Relaxed structures: C2/m TiO(20-1) on F-43m CdSe(110)

2 cells of TiO(20-1) on 2 of CdSe(110), with [010] along [1-10]; the film is strained by +4.7% and −2.6% in the plane and −0.9% along its normal. The learned potential PET-MAD placed the film on the substrate, for up to three pairs of terminations. DFT then relaxed up to 6 Å on each side of the interface, with the rest of the substrate held and the rest of the film rigid, and the same atoms of each slab alone.

The interface (22 Cd, 30 O, 22 Se and 30 Ti atoms), relaxed in r2SCAN+rVV10:
104
Lattice="4.3211 0 0 0 12.2218 0 0 0 48" pbc="T T F"
Se 2.166 1.693 6.879
Se 2.166 7.804 6.879
Cd 0.005 0.479 7.611
Cd 0.005 6.59 7.611
Cd 2.165 3.071 9.103
Cd 2.165 9.182 9.103
Se 0.004 4.598 9.273
Se 0.004 10.708 9.273
Se 2.165 1.574 11.341
Se 2.165 7.685 11.341
Cd 0.005 0.041 11.43
Cd 0.005 6.152 11.43
Cd 2.161 3.056 13.535
Se 0 4.583 13.535
Cd 2.161 9.166 13.535
Se 0 10.694 13.535
Cd 0 0 15.696
Se 2.161 1.528 15.696
Cd 0 6.111 15.696
Se 2.161 7.639 15.696
Cd 2.161 3.056 17.856
Se 0 4.583 17.856
Cd 2.161 9.166 17.856
Se 0 10.694 17.856
Cd 0 0 20.017
Se 2.161 1.528 20.017
Cd 0 6.111 20.017
Se 2.161 7.639 20.017
Cd 2.161 3.056 22.177
Se 0 4.583 22.177
Cd 2.161 9.166 22.177
Se 0 10.694 22.177
Cd 0.075 6.103 24.314
Cd 4.255 12.214 24.314
Se 2.108 1.529 24.36
Se 2.222 7.639 24.358
Cd 2.417 3.031 26.49
Se 0.242 4.665 26.484
Cd 1.924 9.143 26.488
Se 4.098 10.774 26.484
Cd 2.319 5.857 28.145
Cd 2.025 11.969 28.144
Se 3.109 2.749 29.205
Se 1.247 8.861 29.204
O 0.998 0.731 30.891
Ti 3.188 0.763 30.862
Ti 1.031 2.696 30.948
O 1.022 4.804 30.931
Ti 3.193 4.791 30.876
O 3.36 6.841 30.889
Ti 1.168 6.873 30.86
Ti 3.327 8.807 30.947
Ti 1.163 10.902 30.875
O 3.335 10.915 30.929
Ti 3.192 2.688 32.81
Ti 1.165 8.798 32.809
O 3.229 0.741 32.892
O 1.042 2.823 32.919
O 3.233 4.784 32.903
O 1.129 6.852 32.892
O 3.316 8.934 32.918
O 1.125 10.895 32.903
Ti 1.067 4.91 33.017
Ti 3.292 11.021 33.016
O 3.239 2.803 34.907
Ti 3.243 4.855 34.943
O 1.12 8.914 34.906
Ti 1.115 10.966 34.943
Ti 3.258 0.743 34.95
O 1.095 0.806 35.014
Ti 1.081 2.872 34.98
Ti 1.101 6.854 34.95
O 3.265 6.917 35.014
Ti 3.277 8.983 34.98
Ti 1.1 4.822 36.876
Ti 3.26 10.933 36.876
O 3.26 0.799 36.982
O 1.097 2.848 36.995
O 3.258 4.895 36.984
O 1.099 6.91 36.982
O 3.257 8.959 36.995
O 1.098 11.006 36.984
Ti 1.1 0.872 37.105
Ti 3.26 6.983 37.105
O 1.097 4.854 38.981
Ti 3.257 4.96 39.043
O 3.257 10.965 38.981
Ti 1.097 11.071 39.043
Ti 3.257 0.766 39.057
Ti 1.1 2.81 39.069
O 3.259 2.866 39.073
Ti 1.097 6.876 39.057
Ti 3.26 8.921 39.069
O 1.099 8.977 39.073
Ti 1.09 0.7 40.992
Ti 3.262 2.966 41.024
Ti 3.251 6.811 40.992
Ti 1.101 9.076 41.024
O 3.259 0.947 41.119
O 1.094 2.75 41.129
O 3.257 4.867 41.093
O 1.099 7.058 41.119
O 3.255 8.861 41.129
O 1.096 10.978 41.093

The strained slab of C2/m TiO(20-1) alone (30 O and 30 Ti atoms), relaxed in r2SCAN+rVV10:
60
Lattice="4.3211 0 0 0 12.2218 0 0 0 24" pbc="T T F"
O 1.103 0.694 6.727
O 3.264 6.804 6.727
O 1.103 4.719 6.809
O 3.264 10.83 6.809
Ti 3.264 0.716 7.098
Ti 1.103 2.669 7.136
Ti 3.264 4.727 7.087
Ti 1.103 6.827 7.098
Ti 3.263 8.78 7.136
Ti 1.103 10.838 7.087
Ti 3.264 2.666 8.916
Ti 1.103 8.777 8.916
Ti 1.104 4.821 8.953
Ti 3.264 10.932 8.953
O 3.264 0.684 9.06
O 1.103 2.747 9.105
O 3.264 4.787 9.054
O 1.103 6.795 9.06
O 3.264 8.858 9.105
O 1.103 10.898 9.054
O 3.265 2.748 11.026
O 1.104 8.859 11.026
Ti 3.265 0.667 11.084
Ti 1.104 2.813 11.119
Ti 3.264 4.804 11.09
Ti 1.104 6.778 11.084
Ti 3.264 8.924 11.119
Ti 1.104 10.915 11.09
O 1.105 0.745 11.157
O 3.265 6.856 11.157
Ti 1.105 4.76 13.015
Ti 3.266 10.871 13.015
O 3.265 0.738 13.122
O 1.102 2.786 13.134
O 3.264 4.833 13.124
O 1.105 6.849 13.122
O 3.263 8.897 13.134
O 1.103 10.944 13.124
Ti 1.105 0.81 13.244
Ti 3.266 6.921 13.244
O 1.103 4.792 15.12
O 3.263 10.903 15.12
Ti 3.263 0.704 15.197
Ti 1.105 2.748 15.208
O 3.265 2.804 15.213
Ti 3.263 4.899 15.183
Ti 1.102 6.815 15.197
O 1.104 8.915 15.213
Ti 3.266 8.859 15.208
Ti 1.102 11.009 15.183
Ti 1.096 0.638 17.132
Ti 3.256 6.749 17.132
Ti 3.268 2.904 17.164
O 3.263 4.805 17.233
Ti 1.107 9.015 17.164
O 1.102 10.916 17.233
O 3.265 0.885 17.258
O 1.1 2.688 17.269
O 1.104 6.996 17.258
O 3.26 8.799 17.269

The interface (22 Cd, 30 O, 22 Se and 30 Ti atoms), relaxed in r2SCAN+rVV10:
104
Lattice="4.3211 0 0 0 12.2218 0 0 0 48" pbc="T T F"
Se 2.166 1.693 6.533
Se 2.166 7.804 6.533
Cd 0.005 0.479 7.265
Cd 0.005 6.59 7.265
Cd 2.165 3.071 8.758
Cd 2.165 9.182 8.758
Se 0.004 4.598 8.927
Se 0.004 10.708 8.927
Se 2.165 1.574 10.995
Se 2.165 7.685 10.995
Cd 0.005 0.041 11.084
Cd 0.005 6.152 11.084
Cd 2.161 3.056 13.19
Se 0 4.583 13.19
Cd 2.161 9.166 13.19
Se 0 10.694 13.19
Cd 0 0 15.35
Se 2.161 1.528 15.35
Cd 0 6.111 15.35
Se 2.161 7.639 15.35
Cd 2.161 3.056 17.511
Se 0 4.583 17.511
Cd 2.161 9.166 17.511
Se 0 10.694 17.511
Cd 0 0 19.671
Se 2.161 1.528 19.671
Cd 0 6.111 19.671
Se 2.161 7.639 19.671
Cd 2.161 3.056 21.832
Se 0 4.583 21.832
Cd 2.161 9.166 21.832
Se 0 10.694 21.832
Cd 0.058 0.007 23.97
Se 2.213 1.536 24.003
Cd 4.249 6.12 23.97
Se 2.094 7.648 24.003
Cd 2.061 3.122 26.092
Cd 2.234 9.228 26.097
Se 4.242 4.624 26.177
Se 0.053 10.732 26.177
Cd 3.875 0.246 28.069
Cd 0.413 6.345 28.087
Se 1.733 1.675 28.297
Se 2.555 7.779 28.3
Ti 1.23 1.776 30.917
O 3.251 6.001 30.922
Ti 3.065 7.889 30.917
O 1.044 12.111 30.922
O 3.244 2.055 30.987
O 1.066 3.82 30.974
O 1.051 8.166 30.989
O 3.227 9.933 30.975
Ti 3.304 4.084 31.065
Ti 0.984 10.194 31.067
O 1.075 1.924 32.963
Ti 3.245 1.996 33.007
Ti 1.081 3.992 33.01
Ti 3.236 5.93 32.981
O 3.216 8.034 32.962
Ti 1.045 8.107 33.009
Ti 3.212 10.103 33.011
Ti 1.057 12.042 32.981
O 1.069 6.048 33.088
O 3.223 12.159 33.087
Ti 3.232 3.955 34.938
Ti 1.06 10.066 34.937
O 3.237 2.001 35.058
O 1.07 4.079 35.07
O 3.23 6.021 35.059
O 1.055 8.112 35.059
O 3.222 10.19 35.07
O 1.061 12.132 35.059
Ti 3.224 0.057 35.194
Ti 1.068 6.168 35.194
O 3.227 4.06 37.031
O 1.066 10.171 37.031
Ti 1.06 0 37.099
Ti 3.232 2.003 37.089
Ti 1.068 4.106 37.112
Ti 3.22 6.111 37.099
Ti 1.071 8.114 37.089
Ti 3.228 10.217 37.112
O 1.069 2.049 37.155
O 3.229 8.16 37.155
O 3.222 2.038 39.118
O 1.06 4.08 39.146
O 3.225 6.091 39.142
O 1.061 8.148 39.118
O 3.221 10.191 39.146
O 1.065 12.202 39.142
Ti 1.066 6.06 39.223
Ti 3.227 12.171 39.223
Ti 1.064 2.098 39.27
Ti 3.225 8.209 39.27
Ti 3.213 2.078 41.102
Ti 1.056 4.022 41.122
Ti 3.218 6.097 41.114
Ti 1.053 8.189 41.102
Ti 3.216 10.133 41.122
Ti 1.057 12.208 41.114
O 3.222 0.027 41.421
O 1.062 6.138 41.421
O 3.224 4.056 41.46
O 1.064 10.167 41.46

The strained slab of C2/m TiO(20-1) alone (30 O and 30 Ti atoms), relaxed in r2SCAN+rVV10:
60
Lattice="4.3211 0 0 0 12.2218 0 0 0 24" pbc="T T F"
O 3.232 1.986 6.737
O 3.23 5.945 6.744
O 1.07 8.097 6.737
O 1.069 12.056 6.744
O 1.072 3.743 6.755
O 3.232 9.854 6.755
Ti 1.054 1.729 6.852
Ti 3.235 4.033 6.92
Ti 3.221 7.84 6.852
Ti 1.076 10.144 6.92
O 1.077 1.855 8.828
Ti 3.235 1.921 8.794
Ti 1.07 3.935 8.827
Ti 3.233 5.865 8.8
Ti 1.074 8.032 8.794
O 3.236 7.966 8.827
Ti 3.231 10.046 8.827
Ti 1.073 11.976 8.8
O 1.073 5.985 8.909
O 3.233 12.096 8.908
Ti 3.234 3.877 10.747
Ti 1.073 9.988 10.747
O 3.234 1.929 10.864
O 1.073 4.012 10.882
O 3.233 5.938 10.876
O 1.073 8.04 10.864
O 3.233 10.123 10.882
O 1.073 12.049 10.876
Ti 1.073 6.1 11.018
Ti 3.233 12.211 11.018
O 3.235 3.982 12.843
O 1.074 10.093 12.843
Ti 3.239 1.925 12.901
Ti 1.075 4.029 12.924
Ti 3.228 6.033 12.912
Ti 1.079 8.036 12.901
Ti 3.236 10.139 12.924
Ti 1.068 12.143 12.912
O 1.076 1.971 12.967
O 3.237 8.082 12.967
O 3.23 1.96 14.93
O 1.069 8.07 14.93
O 1.068 4.002 14.959
Ti 1.074 5.982 15.035
O 3.233 6.013 14.955
O 3.228 10.113 14.959
O 1.073 12.124 14.955
Ti 3.234 12.093 15.035
Ti 1.072 2.02 15.082
Ti 3.232 8.131 15.082
Ti 3.221 2 16.914
Ti 1.064 3.944 16.934
Ti 3.225 6.019 16.926
Ti 1.06 8.111 16.914
Ti 3.224 10.055 16.934
Ti 1.065 12.13 16.926
O 1.069 6.06 17.233
O 3.23 12.171 17.233
O 3.232 3.978 17.273
O 1.071 10.089 17.273
